Relaxed surfaces of Cu2NiAu5 (P4/mmm)

Miller indices refer to the conventional cell with roughly a = 3.9 Å, c = 8.0 Å. A slab's termination, or an adsorbate's site, needn't be the most stable one. Unless it was free, the lattice is the bulk crystal's, which may come from another functional.

A (001) slab (10 Au, 4 Cu and 2 Ni atoms), relaxed in r2SCAN with the first 8 atoms held:
16
Lattice="3.9955 0 0 0 3.9955 0 0 0 27.3954" pbc="T T F"
Au 1.998 0 10.656
Au 0 1.998 10.656
Cu 0 0 12.684
Au 1.998 1.998 12.684
Au 1.998 0 14.712
Au 0 1.998 14.712
Cu 0 0 16.485
Ni 1.998 1.998 16.485
Au 1.998 0 7.139
Au 0 1.998 7.139
Cu 0 0 8.872
Ni 1.998 1.998 8.871
Au 1.998 0 18.265
Au 0 1.998 18.265
Cu 0 0 20.105
Au 1.998 1.998 20.324
